Relaxed surfaces of Pt3Te8 (R-3)

Miller indices refer to the conventional cell with roughly a = 9.5 Å, c = 10.9 Å. A slab's termination, or an adsorbate's site, needn't be the most stable one. Unless it was free, the lattice is the bulk crystal's, which may come from another functional.

A (10-11) slab with O added as an adsorbate (1 O, 6 Pt and 16 Te atoms), relaxed in RPBE with the first 15 atoms held:
23
Lattice="6.6913 0 0 -0.2181 6.6877 0 0 0 26.145" pbc="T T F"
Te 2.141 3.999 5.688
Te 5.451 5.501 5.734
Pt 6.496 3.158 6.711
Pt 3.038 6.352 6.685
Te 0.713 0.605 7.205
Te 3.992 2.232 7.184
Te 3.675 5.525 9.299
Te 0.416 3.925 9.373
Pt 6.146 6.35 10.19
Te 5.403 2.087 11.006
Te 2.144 0.486 11.081
Te 5.131 5.301 12.564
Te 1.909 3.739 12.678
Pt 6.146 2.893 13.532
Pt 2.691 6.237 13.532
Te 0.364 0.352 14.309
Te 3.672 2.053 14.422
Te 0.132 3.59 16.104
Te 3.435 5.374 16.061
Pt 5.967 6.011 16.676
O 5.363 2.782 17.272
Te 1.747 0.236 17.81
Te 5.654 1.163 18.465

A (10-11) slab with O added as an adsorbate (1 O, 6 Pt and 16 Te atoms), relaxed in RPBE with the first 15 atoms held:
23
Lattice="6.6913 0 0 -0.2181 6.6877 0 0 0 26.145" pbc="T T F"
Te 2.141 3.999 5.688
Te 5.451 5.501 5.734
Pt 6.496 3.158 6.711
Pt 3.038 6.352 6.685
Te 0.713 0.605 7.205
Te 3.992 2.232 7.184
Te 3.675 5.525 9.299
Te 0.416 3.925 9.373
Pt 6.146 6.35 10.19
Te 5.403 2.087 11.006
Te 2.144 0.486 11.081
Te 5.131 5.301 12.564
Te 1.909 3.739 12.678
Pt 6.146 2.893 13.532
Pt 2.691 6.237 13.532
Te 0.381 0.339 14.287
Te 3.68 2.083 14.471
Te 3.407 5.225 15.997
Te 0.128 3.524 16.163
Pt 5.902 6.049 16.688
Te 5.041 1.694 17.431
Te 1.459 6.259 18.068
O 2.19 1.357 18.224

A (10-11) slab (6 Pt and 16 Te atoms), relaxed in RPBE with the first 15 atoms held:
22
Lattice="6.6913 0 0 -0.2181 6.6877 0 0 0 26.145" pbc="T T F"
Te 2.141 3.999 5.688
Te 5.451 5.501 5.734
Pt 6.496 3.158 6.711
Pt 3.038 6.352 6.685
Te 0.713 0.605 7.205
Te 3.992 2.232 7.184
Te 3.675 5.525 9.299
Te 0.416 3.925 9.373
Pt 6.146 6.35 10.19
Te 5.403 2.087 11.006
Te 2.144 0.486 11.081
Te 5.131 5.301 12.564
Te 1.909 3.739 12.678
Pt 6.146 2.893 13.532
Pt 2.691 6.237 13.532
Te 0.37 0.342 14.275
Te 3.685 2.062 14.451
Te 3.355 5.296 16.085
Te 0.086 3.583 16.161
Pt 5.845 6.067 16.672
Te 5.144 1.719 17.55
Te 1.536 6.605 17.83

A (10-11) slab with OH added as an adsorbate (1 H, 1 O, 6 Pt and 16 Te atoms), relaxed in RPBE with the first 15 atoms held:
24
Lattice="6.6913 0 0 -0.2181 6.6877 0 0 0 26.145" pbc="T T F"
Te 2.141 3.999 5.688
Te 5.451 5.501 5.734
Pt 6.496 3.158 6.711
Pt 3.038 6.352 6.685
Te 0.713 0.605 7.205
Te 3.992 2.232 7.184
Te 3.675 5.525 9.299
Te 0.416 3.925 9.373
Pt 6.146 6.35 10.19
Te 5.403 2.087 11.006
Te 2.144 0.486 11.081
Te 5.131 5.301 12.564
Te 1.909 3.739 12.678
Pt 6.146 2.893 13.532
Pt 2.691 6.237 13.532
Te 0.404 0.385 14.301
Te 3.718 2.004 14.451
Te 0.065 3.654 16.118
Te 3.341 5.291 16.058
Pt 5.841 6.112 16.713
Te 5.026 1.645 17.593
Te 1.56 6.51 17.902
O 6.166 1.925 19.268
H 5.896 2.772 19.67

A (10-11) slab with OH added as an adsorbate (1 H, 1 O, 6 Pt and 16 Te atoms), relaxed in RPBE with the first 15 atoms held:
24
Lattice="6.6913 0 0 -0.2181 6.6877 0 0 0 26.145" pbc="T T F"
Te 2.141 3.999 5.688
Te 5.451 5.501 5.734
Pt 6.496 3.158 6.711
Pt 3.038 6.352 6.685
Te 0.713 0.605 7.205
Te 3.992 2.232 7.184
Te 3.675 5.525 9.299
Te 0.416 3.925 9.373
Pt 6.146 6.35 10.19
Te 5.403 2.087 11.006
Te 2.144 0.486 11.081
Te 5.131 5.301 12.564
Te 1.909 3.739 12.678
Pt 6.146 2.893 13.532
Pt 2.691 6.237 13.532
Te 0.411 0.386 14.308
Te 3.712 2.009 14.448
Te 3.393 5.318 16.047
Te 0.071 3.634 16.104
Pt 5.889 6.105 16.714
Te 5.107 1.645 17.637
Te 1.561 6.313 18
H 0.4 1.881 19.149
O 6.164 2.167 19.278

A (10-11) slab with OH added as an adsorbate (1 H, 1 O, 6 Pt and 16 Te atoms), relaxed in RPBE with the first 16 atoms held:
24
Lattice="6.6913 0 0 -0.2181 6.6877 0 0 0 26.145" pbc="T T F"
Te 1.52 6.577 5.775
Te 5.105 1.741 6.065
Pt 5.798 6.059 6.895
Te 0.055 3.597 7.467
Te 3.336 5.281 7.553
Te 0.47 0.485 9.145
Te 3.691 2.047 9.259
Pt 6.146 2.893 10.113
Pt 2.691 6.237 10.113
Te 1.909 3.739 10.967
Te 5.131 5.301 11.081
Te 2.144 0.486 12.564
Te 5.403 2.087 12.639
Pt 6.146 6.35 13.455
Te 0.416 3.925 14.272
Te 3.675 5.525 14.346
Te 0.515 0.525 16.131
Te 3.777 2.095 16.362
Pt 6.257 3.073 16.771
Pt 2.851 6.2 16.87
Te 1.888 3.883 17.811
Te 5.204 5.295 17.999
O 4.504 4.119 19.577
H 4.234 4.742 20.278

A (10-10) slab (24 Pt and 64 Te atoms), relaxed in r2SCAN with the first 32 atoms held:
88
Lattice="9.4784 0 0 0 22.2342 0 0 0 25.2047" pbc="T T F"
Te 4.739 1.622 11.234
Pt 0 5.559 11.234
Te 7.136 6.906 11.218
Te 4.739 9.495 11.234
Te 4.739 12.739 11.234
Pt 0 16.676 11.234
Te 7.136 18.023 11.218
Te 4.739 20.613 11.234
Te 2.343 4.211 11.251
Te 2.343 15.328 11.251
Te 1.184 7.917 11.887
Te 8.266 10.612 11.903
Te 1.184 19.034 11.887
Te 8.266 21.729 11.903
Pt 2.37 1.853 12.602
Pt 7.109 1.853 12.602
Pt 2.37 12.97 12.602
Pt 7.109 12.97 12.602
Te 5.952 4.211 13.301
Te 3.555 6.906 13.318
Te 5.952 15.328 13.301
Te 3.555 18.023 13.318
Te 0 2.084 13.97
Te 0 5.327 13.97
Te 7.082 7.917 13.987
Pt 4.739 9.264 13.97
Te 2.397 10.612 13.954
Te 0 13.201 13.97
Te 0 16.444 13.97
Te 7.082 19.034 13.987
Pt 4.739 20.381 13.97
Te 2.397 21.729 13.954
Te 5.743 8.35 7.824
Te 3.657 10.291 7.755
Te 5.145 15.064 7.778
Te 3.392 21.909 7.76
Te 2.2 13.446 7.974
Te 6.203 18.617 7.966
Te 7.203 0.326 8.315
Te 2.468 2.352 8.285
Te 0.075 19.848 8.448
Te 9.443 8.798 8.505
Te 7.11 11.717 8.498
Pt 4.644 12.562 8.453
Te 0.224 16.98 8.538
Pt 4.958 1.633 8.618
Te 0.242 6.041 8.6
Te 3.218 6.966 8.643
Pt 2.743 15.928 8.594
Te 6.228 3.951 8.747
Pt 7.058 16.279 9.048
Te 3.72 18.208 9.334
Pt 2.35 9.249 9.849
Pt 2.334 20.501 9.832
Pt 7.134 9.354 9.878
Pt 7.204 20.354 9.859
Te 8.198 14.291 10.406
Te 8.255 3.178 10.525
Te 1.219 11.664 10.534
Te 1.166 0.609 10.551
Te 3.521 3.159 14.67
Te 5.963 11.644 14.68
Te 3.573 14.214 14.654
Te 6.02 0.532 14.799
Pt 7.084 5.469 15.327
Pt 7.013 16.703 15.346
Pt 2.389 5.574 15.356
Pt 2.405 16.556 15.373
Te 1.019 18.849 15.87
Pt 7.16 20.778 16.157
Te 7.99 10.872 16.458
Te 1.521 7.857 16.562
Te 4.498 8.782 16.605
Pt 9.26 13.19 16.587
Pt 1.996 21.129 16.611
Te 7.108 3.106 16.707
Te 4.775 6.024 16.7
Te 4.515 20.077 16.667
Pt 0.095 2.261 16.751
Te 4.664 17.209 16.756
Te 2.271 12.471 16.92
Te 7.015 14.497 16.89
Te 2.539 1.376 17.231
Te 8.014 18.44 17.239
Te 8.475 6.473 17.381
Te 1.347 15.148 17.444
Te 9.072 21.993 17.427
Te 1.082 4.531 17.45

A (10-10) slab with H added as an adsorbate (1 H, 24 Pt and 64 Te atoms), relaxed in r2SCAN with the first 46 atoms held:
89
Lattice="9.4784 0 0 0 22.2342 0 0 0 25.2047" pbc="T T F"
Te 3.657 10.291 6.505
Te 5.145 15.064 6.528
Te 3.392 21.909 6.51
Te 5.743 8.35 6.574
Te 2.2 13.446 6.724
Te 6.203 18.617 6.716
Te 2.468 2.352 7.035
Te 7.203 0.326 7.065
Te 7.11 11.717 7.248
Pt 4.644 12.562 7.203
Te 0.075 19.848 7.198
Te 9.443 8.798 7.255
Pt 2.743 15.928 7.344
Te 0.224 16.98 7.288
Pt 4.958 1.633 7.368
Te 0.242 6.041 7.35
Te 3.218 6.966 7.393
Te 6.228 3.951 7.497
Pt 7.058 16.279 7.798
Te 3.72 18.208 8.084
Pt 2.35 9.249 8.599
Pt 7.134 9.354 8.628
Pt 7.204 20.354 8.609
Pt 2.334 20.501 8.582
Te 8.198 14.291 9.156
Te 1.166 0.609 9.301
Te 8.255 3.178 9.275
Te 1.219 11.664 9.284
Te 4.739 1.622 9.984
Te 2.343 4.211 10.001
Pt 0 5.559 9.984
Te 7.136 6.906 9.968
Te 4.739 9.495 9.984
Te 4.739 12.739 9.984
Te 2.343 15.328 10.001
Pt 0 16.676 9.984
Te 7.136 18.023 9.968
Te 4.739 20.613 9.984
Te 1.184 7.917 10.637
Te 1.184 19.034 10.637
Te 8.266 10.612 10.653
Te 8.266 21.729 10.653
Pt 2.37 1.853 11.352
Pt 7.109 1.853 11.352
Pt 2.37 12.97 11.352
Pt 7.109 12.97 11.352
Te 5.923 4.249 11.846
Te 3.548 6.85 11.898
Te 5.951 15.384 11.918
Te 3.454 17.904 12.017
Te 0.016 5.175 12.632
Te 9.426 13.393 12.601
Pt 4.676 20.35 12.628
Te 2.332 21.623 12.604
Te 9.473 2.259 12.677
Te 7.135 7.913 12.667
Pt 4.774 9.246 12.669
Te 9.371 16.28 12.667
Te 7.088 19.149 12.684
Te 2.447 10.621 12.816
Te 3.569 3.126 13.411
Te 5.981 11.651 13.427
Te 3.576 14.211 13.394
Te 5.982 0.574 13.547
Pt 7.089 5.442 13.943
Pt 2.395 5.54 14.011
Pt 7.003 16.729 14.011
Pt 2.338 16.521 14.094
Te 0.97 18.823 14.522
Pt 7.134 20.812 14.877
Te 8.069 10.861 15.103
Te 1.557 7.844 15.201
Pt 9.291 13.203 15.234
Te 4.795 5.969 15.334
Te 4.523 8.721 15.296
Te 4.535 20.048 15.319
Te 7.07 3.103 15.375
Te 4.67 17.175 15.421
Pt 1.977 21.118 15.371
Pt 0.079 2.286 15.452
Te 2.287 12.455 15.55
Te 7.017 14.483 15.535
Te 2.554 1.435 15.873
Te 8.003 18.446 15.938
Te 8.466 6.48 16.002
Te 1.078 4.557 16.144
Te 9.013 22.056 16.121
Te 1.318 15.153 16.194
H 1.955 20.724 16.881

A (10-10) slab with H added as an adsorbate (1 H, 24 Pt and 64 Te atoms), relaxed in r2SCAN with the first 46 atoms held:
89
Lattice="9.4784 0 0 0 22.2342 0 0 0 25.2047" pbc="T T F"
Te 3.657 10.291 6.505
Te 5.145 15.064 6.528
Te 3.392 21.909 6.51
Te 5.743 8.35 6.574
Te 2.2 13.446 6.724
Te 6.203 18.617 6.716
Te 2.468 2.352 7.035
Te 7.203 0.326 7.065
Te 7.11 11.717 7.248
Pt 4.644 12.562 7.203
Te 0.075 19.848 7.198
Te 9.443 8.798 7.255
Pt 2.743 15.928 7.344
Te 0.224 16.98 7.288
Pt 4.958 1.633 7.368
Te 0.242 6.041 7.35
Te 3.218 6.966 7.393
Te 6.228 3.951 7.497
Pt 7.058 16.279 7.798
Te 3.72 18.208 8.084
Pt 2.35 9.249 8.599
Pt 7.134 9.354 8.628
Pt 7.204 20.354 8.609
Pt 2.334 20.501 8.582
Te 8.198 14.291 9.156
Te 1.166 0.609 9.301
Te 8.255 3.178 9.275
Te 1.219 11.664 9.284
Te 4.739 1.622 9.984
Te 2.343 4.211 10.001
Pt 0 5.559 9.984
Te 7.136 6.906 9.968
Te 4.739 9.495 9.984
Te 4.739 12.739 9.984
Te 2.343 15.328 10.001
Pt 0 16.676 9.984
Te 7.136 18.023 9.968
Te 4.739 20.613 9.984
Te 1.184 7.917 10.637
Te 1.184 19.034 10.637
Te 8.266 10.612 10.653
Te 8.266 21.729 10.653
Pt 2.37 1.853 11.352
Pt 7.109 1.853 11.352
Pt 2.37 12.97 11.352
Pt 7.109 12.97 11.352
Te 5.914 4.236 11.846
Te 3.537 6.835 11.909
Te 5.969 15.395 11.981
Te 3.442 17.896 12.027
Te 0.005 5.177 12.635
Te 9.413 13.434 12.602
Pt 4.672 20.344 12.624
Te 2.348 21.617 12.552
Te 9.472 2.26 12.683
Te 7.108 7.882 12.677
Pt 4.739 9.226 12.68
Te 9.386 16.317 12.682
Te 7.088 19.154 12.71
Te 2.408 10.622 12.824
Te 3.537 3.119 13.419
Te 5.976 11.582 13.373
Te 3.57 14.233 13.381
Te 5.986 0.601 13.56
Pt 7.071 5.419 13.949
Pt 2.377 5.531 14.02
Pt 2.341 16.535 14.109
Pt 6.997 16.761 14.088
Te 0.947 18.838 14.598
Pt 7.076 20.837 14.927
Te 1.539 7.833 15.217
Te 8.017 10.917 15.154
H 5.995 13.757 15.202
Pt 1.93 21.162 15.218
Te 4.777 5.949 15.346
Te 4.507 8.699 15.312
Pt 9.293 13.232 15.274
Te 4.454 20.097 15.306
Te 7.049 3.078 15.372
Pt 0.057 2.28 15.456
Te 2.266 12.376 15.469
Te 4.627 17.245 15.455
Te 7.224 14.707 15.849
Te 2.513 1.392 15.885
Te 8.445 6.466 16.01
Te 7.923 18.504 15.992
Te 1.058 4.547 16.149
Te 9.05 22.021 16.132
Te 1.403 15.141 16.236

A (10-10) slab with H added as an adsorbate (1 H, 24 Pt and 64 Te atoms), relaxed in r2SCAN with the first 46 atoms held:
89
Lattice="9.4784 0 0 0 22.2342 0 0 0 25.2047" pbc="T T F"
Te 3.657 10.291 6.505
Te 5.145 15.064 6.528
Te 3.392 21.909 6.51
Te 5.743 8.35 6.574
Te 2.2 13.446 6.724
Te 6.203 18.617 6.716
Te 2.468 2.352 7.035
Te 7.203 0.326 7.065
Te 7.11 11.717 7.248
Pt 4.644 12.562 7.203
Te 0.075 19.848 7.198
Te 9.443 8.798 7.255
Pt 2.743 15.928 7.344
Te 0.224 16.98 7.288
Pt 4.958 1.633 7.368
Te 0.242 6.041 7.35
Te 3.218 6.966 7.393
Te 6.228 3.951 7.497
Pt 7.058 16.279 7.798
Te 3.72 18.208 8.084
Pt 2.35 9.249 8.599
Pt 7.134 9.354 8.628
Pt 7.204 20.354 8.609
Pt 2.334 20.501 8.582
Te 8.198 14.291 9.156
Te 1.166 0.609 9.301
Te 8.255 3.178 9.275
Te 1.219 11.664 9.284
Te 4.739 1.622 9.984
Te 2.343 4.211 10.001
Pt 0 5.559 9.984
Te 7.136 6.906 9.968
Te 4.739 9.495 9.984
Te 4.739 12.739 9.984
Te 2.343 15.328 10.001
Pt 0 16.676 9.984
Te 7.136 18.023 9.968
Te 4.739 20.613 9.984
Te 1.184 7.917 10.637
Te 1.184 19.034 10.637
Te 8.266 10.612 10.653
Te 8.266 21.729 10.653
Pt 2.37 1.853 11.352
Pt 7.109 1.853 11.352
Pt 2.37 12.97 11.352
Pt 7.109 12.97 11.352
Te 5.914 4.246 11.861
Te 3.531 6.84 11.914
Te 5.978 15.398 11.912
Te 3.469 17.937 12.023
Te 2.32 21.569 12.521
Te 9.472 5.12 12.645
Te 9.436 13.469 12.593
Pt 4.669 20.351 12.647
Te 9.436 2.24 12.696
Te 7.122 7.922 12.659
Pt 4.771 9.262 12.671
Te 9.445 16.371 12.694
Te 7.073 19.143 12.716
Te 2.45 10.638 12.827
Te 6 11.665 13.438
Te 3.588 14.266 13.374
Te 6.046 0.462 13.506
Te 3.514 3.084 13.458
Pt 2.359 5.529 14.024
Pt 7.07 5.472 13.954
Pt 7.089 16.722 13.993
Pt 2.37 16.594 14.097
H 8.995 21.018 14.18
Pt 7.461 20.738 14.823
Pt 1.156 21.468 14.848
Te 8.125 10.866 15.069
Te 1.486 7.847 15.157
Pt 9.359 13.206 15.209
Te 4.76 5.992 15.334
Te 4.536 8.74 15.297
Te 4.77 20.018 15.327
Te 6.963 3.177 15.432
Te 4.81 17.22 15.425
Te 1.431 18.831 15.446
Te 2.339 12.414 15.478
Te 7.093 14.481 15.524
Te 2.361 1.346 15.747
Pt 9.402 2.355 15.69
Te 8.145 18.37 15.941
Te 8.443 6.542 16.002
Te 1.039 4.595 16.183
Te 1.373 15.175 16.186
Te 8.788 22.184 16.642

A (10-10) slab (24 Pt and 64 Te atoms), relaxed in r2SCAN with the first 46 atoms held:
88
Lattice="9.4784 0 0 0 22.2342 0 0 0 25.2047" pbc="T T F"
Te 3.657 10.291 6.505
Te 5.145 15.064 6.528
Te 3.392 21.909 6.51
Te 5.743 8.35 6.574
Te 2.2 13.446 6.724
Te 6.203 18.617 6.716
Te 2.468 2.352 7.035
Te 7.203 0.326 7.065
Te 7.11 11.717 7.248
Pt 4.644 12.562 7.203
Te 0.075 19.848 7.198
Te 9.443 8.798 7.255
Pt 2.743 15.928 7.344
Te 0.224 16.98 7.288
Pt 4.958 1.633 7.368
Te 0.242 6.041 7.35
Te 3.218 6.966 7.393
Te 6.228 3.951 7.497
Pt 7.058 16.279 7.798
Te 3.72 18.208 8.084
Pt 2.35 9.249 8.599
Pt 7.134 9.354 8.628
Pt 7.204 20.354 8.609
Pt 2.334 20.501 8.582
Te 8.198 14.291 9.156
Te 1.166 0.609 9.301
Te 8.255 3.178 9.275
Te 1.219 11.664 9.284
Te 4.739 1.622 9.984
Te 2.343 4.211 10.001
Pt 0 5.559 9.984
Te 7.136 6.906 9.968
Te 4.739 9.495 9.984
Te 4.739 12.739 9.984
Te 2.343 15.328 10.001
Pt 0 16.676 9.984
Te 7.136 18.023 9.968
Te 4.739 20.613 9.984
Te 1.184 7.917 10.637
Te 1.184 19.034 10.637
Te 8.266 10.612 10.653
Te 8.266 21.729 10.653
Pt 2.37 1.853 11.352
Pt 7.109 1.853 11.352
Pt 2.37 12.97 11.352
Pt 7.109 12.97 11.352
Te 5.914 4.236 11.85
Te 3.542 6.843 11.905
Te 5.946 15.384 11.922
Te 3.444 17.887 12.02
Te 0.013 5.17 12.635
Te 9.419 13.409 12.607
Pt 4.667 20.341 12.618
Te 2.346 21.614 12.558
Te 9.474 2.256 12.682
Te 7.136 7.901 12.672
Pt 4.775 9.237 12.668
Te 9.364 16.296 12.672
Te 7.081 19.157 12.696
Te 2.451 10.62 12.814
Te 3.545 3.114 13.415
Te 5.978 11.647 13.423
Te 3.569 14.212 13.398
Te 5.989 0.59 13.571
Pt 7.082 5.421 13.947
Pt 2.389 5.528 14.017
Pt 6.981 16.733 14.013
Pt 2.334 16.523 14.102
Te 0.932 18.822 14.561
Pt 7.073 20.804 14.938
Te 8.056 10.866 15.115
Te 1.566 7.829 15.223
Pt 9.272 13.211 15.239
Pt 1.927 21.131 15.213
Te 4.791 5.956 15.336
Te 4.525 8.711 15.292
Te 4.455 20.061 15.292
Pt 0.064 2.257 15.449
Te 7.058 3.068 15.367
Te 4.657 17.19 15.427
Te 6.998 14.491 15.54
Te 2.267 12.465 15.568
Te 2.514 1.358 15.883
Te 8.463 6.445 16.015
Te 7.915 18.439 15.97
Te 1.072 4.526 16.144
Te 9.051 21.993 16.129
Te 1.305 15.157 16.198

A (10-10) slab with S added as an adsorbate (24 Pt, 1 S and 64 Te atoms), relaxed in r2SCAN with the first 46 atoms held:
89
Lattice="9.4784 0 0 0 22.2342 0 0 0 25.2047" pbc="T T F"
Te 3.657 10.291 6.505
Te 5.145 15.064 6.528
Te 3.392 21.909 6.51
Te 5.743 8.35 6.574
Te 2.2 13.446 6.724
Te 6.203 18.617 6.716
Te 2.468 2.352 7.035
Te 7.203 0.326 7.065
Te 7.11 11.717 7.248
Pt 4.644 12.562 7.203
Te 0.075 19.848 7.198
Te 9.443 8.798 7.255
Pt 2.743 15.928 7.344
Te 0.224 16.98 7.288
Pt 4.958 1.633 7.368
Te 0.242 6.041 7.35
Te 3.218 6.966 7.393
Te 6.228 3.951 7.497
Pt 7.058 16.279 7.798
Te 3.72 18.208 8.084
Pt 2.35 9.249 8.599
Pt 7.134 9.354 8.628
Pt 7.204 20.354 8.609
Pt 2.334 20.501 8.582
Te 8.198 14.291 9.156
Te 1.166 0.609 9.301
Te 8.255 3.178 9.275
Te 1.219 11.664 9.284
Te 4.739 1.622 9.984
Te 2.343 4.211 10.001
Pt 0 5.559 9.984
Te 7.136 6.906 9.968
Te 4.739 9.495 9.984
Te 4.739 12.739 9.984
Te 2.343 15.328 10.001
Pt 0 16.676 9.984
Te 7.136 18.023 9.968
Te 4.739 20.613 9.984
Te 1.184 7.917 10.637
Te 1.184 19.034 10.637
Te 8.266 10.612 10.653
Te 8.266 21.729 10.653
Pt 2.37 1.853 11.352
Pt 7.109 1.853 11.352
Pt 2.37 12.97 11.352
Pt 7.109 12.97 11.352
Te 5.931 4.262 11.829
Te 3.535 6.835 11.905
Te 5.981 15.396 11.936
Te 3.478 17.876 11.973
Te 2.364 21.612 12.543
Te 9.472 5.152 12.634
Te 9.432 13.394 12.599
Pt 4.665 20.317 12.599
Te 9.432 2.248 12.703
Te 7.129 7.925 12.662
Pt 4.767 9.248 12.668
Te 9.394 16.293 12.678
Te 7.07 19.168 12.743
Te 2.445 10.623 12.82
Te 5.988 11.65 13.432
Te 3.594 14.205 13.387
Te 5.968 0.487 13.542
Te 3.507 3.09 13.455
Pt 7.06 5.479 13.934
Pt 2.352 5.532 14.019
Pt 7.045 16.735 14.032
Pt 2.377 16.519 14.065
Te 0.977 18.844 14.427
Pt 7.145 20.763 14.987
Te 8.078 10.865 15.113
Pt 1.89 21.232 15.095
Te 1.507 7.849 15.173
Pt 9.318 13.199 15.229
Te 4.753 5.985 15.327
Te 4.505 8.731 15.292
Te 4.553 19.974 15.277
Te 6.961 3.18 15.393
Te 4.724 17.167 15.42
Pt 9.417 2.303 15.525
Te 2.31 12.447 15.53
Te 7.064 14.496 15.564
Te 2.417 1.454 15.771
Te 8.434 6.514 16.005
Te 8.104 18.469 15.96
Te 1.015 4.565 16.15
Te 1.346 15.164 16.175
Te 8.466 0.089 16.603
S 0.944 21.071 17.245

A (10-10) slab with S added as an adsorbate (24 Pt, 1 S and 64 Te atoms), relaxed in r2SCAN with the first 46 atoms held:
89
Lattice="9.4784 0 0 0 22.2342 0 0 0 25.2047" pbc="T T F"
Te 3.657 10.291 6.505
Te 5.145 15.064 6.528
Te 3.392 21.909 6.51
Te 5.743 8.35 6.574
Te 2.2 13.446 6.724
Te 6.203 18.617 6.716
Te 2.468 2.352 7.035
Te 7.203 0.326 7.065
Te 7.11 11.717 7.248
Pt 4.644 12.562 7.203
Te 0.075 19.848 7.198
Te 9.443 8.798 7.255
Pt 2.743 15.928 7.344
Te 0.224 16.98 7.288
Pt 4.958 1.633 7.368
Te 0.242 6.041 7.35
Te 3.218 6.966 7.393
Te 6.228 3.951 7.497
Pt 7.058 16.279 7.798
Te 3.72 18.208 8.084
Pt 2.35 9.249 8.599
Pt 7.134 9.354 8.628
Pt 7.204 20.354 8.609
Pt 2.334 20.501 8.582
Te 8.198 14.291 9.156
Te 1.166 0.609 9.301
Te 8.255 3.178 9.275
Te 1.219 11.664 9.284
Te 4.739 1.622 9.984
Te 2.343 4.211 10.001
Pt 0 5.559 9.984
Te 7.136 6.906 9.968
Te 4.739 9.495 9.984
Te 4.739 12.739 9.984
Te 2.343 15.328 10.001
Pt 0 16.676 9.984
Te 7.136 18.023 9.968
Te 4.739 20.613 9.984
Te 1.184 7.917 10.637
Te 1.184 19.034 10.637
Te 8.266 10.612 10.653
Te 8.266 21.729 10.653
Pt 2.37 1.853 11.352
Pt 7.109 1.853 11.352
Pt 2.37 12.97 11.352
Pt 7.109 12.97 11.352
Te 5.918 4.235 11.903
Te 3.549 6.875 11.894
Te 5.955 15.389 11.917
Te 3.469 17.937 12.03
Te 9.465 5.135 12.642
Te 9.426 13.412 12.601
Pt 4.634 20.354 12.627
Te 2.296 21.625 12.561
Te 9.447 2.247 12.708
Te 7.104 7.918 12.671
Pt 4.774 9.268 12.682
Te 9.379 16.299 12.675
Te 7.063 19.134 12.716
Te 2.461 10.635 12.854
Te 3.549 3.122 13.415
Te 5.987 11.674 13.435
Te 3.572 14.224 13.385
Te 5.935 0.397 13.463
Pt 7.053 5.456 14.004
Pt 2.353 5.567 13.953
Pt 6.989 16.727 14.023
Pt 2.347 16.556 14.1
Te 0.934 18.836 14.607
Te 1.1 7.876 14.668
Pt 7.093 20.755 14.981
Te 8.091 10.877 15.123
Pt 9.302 13.219 15.229
Pt 1.92 21.165 15.231
Te 4.683 6.052 15.323
Te 4.833 8.761 15.345
Te 4.46 20.043 15.321
Te 4.658 17.179 15.438
Pt 0.08 2.315 15.498
Te 2.296 12.47 15.536
Te 7.007 14.468 15.52
Te 7.097 3.231 15.594
Te 2.523 1.39 15.899
Te 7.944 18.41 16.008
Te 1.131 4.603 16.131
Te 8.442 6.481 16.085
Te 9.044 22.036 16.131
Te 1.324 15.177 16.194
S 7.214 4.503 17.581

A (10-10) slab with H added as an adsorbate (1 H, 24 Pt and 64 Te atoms), relaxed in r2SCAN with the first 46 atoms held:
89
Lattice="9.4784 0 0 0 22.2342 0 0 0 25.2047" pbc="T T F"
Te 3.657 10.291 6.505
Te 5.145 15.064 6.528
Te 3.392 21.909 6.51
Te 5.743 8.35 6.574
Te 2.2 13.446 6.724
Te 6.203 18.617 6.716
Te 2.468 2.352 7.035
Te 7.203 0.326 7.065
Te 7.11 11.717 7.248
Pt 4.644 12.562 7.203
Te 0.075 19.848 7.198
Te 9.443 8.798 7.255
Pt 2.743 15.928 7.344
Te 0.224 16.98 7.288
Pt 4.958 1.633 7.368
Te 0.242 6.041 7.35
Te 3.218 6.966 7.393
Te 6.228 3.951 7.497
Pt 7.058 16.279 7.798
Te 3.72 18.208 8.084
Pt 2.35 9.249 8.599
Pt 7.134 9.354 8.628
Pt 7.204 20.354 8.609
Pt 2.334 20.501 8.582
Te 8.198 14.291 9.156
Te 1.166 0.609 9.301
Te 8.255 3.178 9.275
Te 1.219 11.664 9.284
Te 4.739 1.622 9.984
Te 2.343 4.211 10.001
Pt 0 5.559 9.984
Te 7.136 6.906 9.968
Te 4.739 9.495 9.984
Te 4.739 12.739 9.984
Te 2.343 15.328 10.001
Pt 0 16.676 9.984
Te 7.136 18.023 9.968
Te 4.739 20.613 9.984
Te 1.184 7.917 10.637
Te 1.184 19.034 10.637
Te 8.266 10.612 10.653
Te 8.266 21.729 10.653
Pt 2.37 1.853 11.352
Pt 7.109 1.853 11.352
Pt 2.37 12.97 11.352
Pt 7.109 12.97 11.352
Te 5.923 4.24 11.845
Te 3.539 6.834 11.912
Te 5.962 15.399 11.978
Te 3.43 17.914 12.049
Te 0.01 5.179 12.636
Te 9.413 13.488 12.595
Pt 4.681 20.348 12.639
Te 2.33 21.584 12.583
Te 9.476 2.256 12.676
Te 7.11 7.886 12.683
Pt 4.735 9.226 12.681
Te 9.414 16.389 12.703
Te 7.134 19.148 12.696
Te 2.392 10.604 12.803
Te 3.542 3.117 13.412
Te 5.971 11.583 13.369
Te 3.568 14.26 13.369
Te 5.99 0.619 13.534
Pt 7.084 5.419 13.951
Pt 2.379 5.524 14.021
Pt 2.293 16.557 14.101
Pt 7.031 16.76 14.064
Pt 7.109 20.848 14.843
Te 8.022 10.891 15.119
Te 1.546 7.821 15.222
Pt 9.314 13.191 15.237
H 6.018 13.754 15.176
Pt 1.917 21.086 15.233
Te 4.784 5.941 15.343
Te 4.496 8.691 15.316
Te 4.486 20.102 15.321
Pt 0.067 2.262 15.442
Te 7.066 3.076 15.373
Te 2.275 12.287 15.409
Te 4.63 17.264 15.45
Te 1.311 18.593 15.708
Te 2.517 1.345 15.824
Te 7.257 14.692 15.824
Te 8.458 6.441 16.029
Te 7.87 18.516 15.961
Te 9.053 22.003 16.105
Te 1.075 4.521 16.152
Te 1.416 15.076 16.23
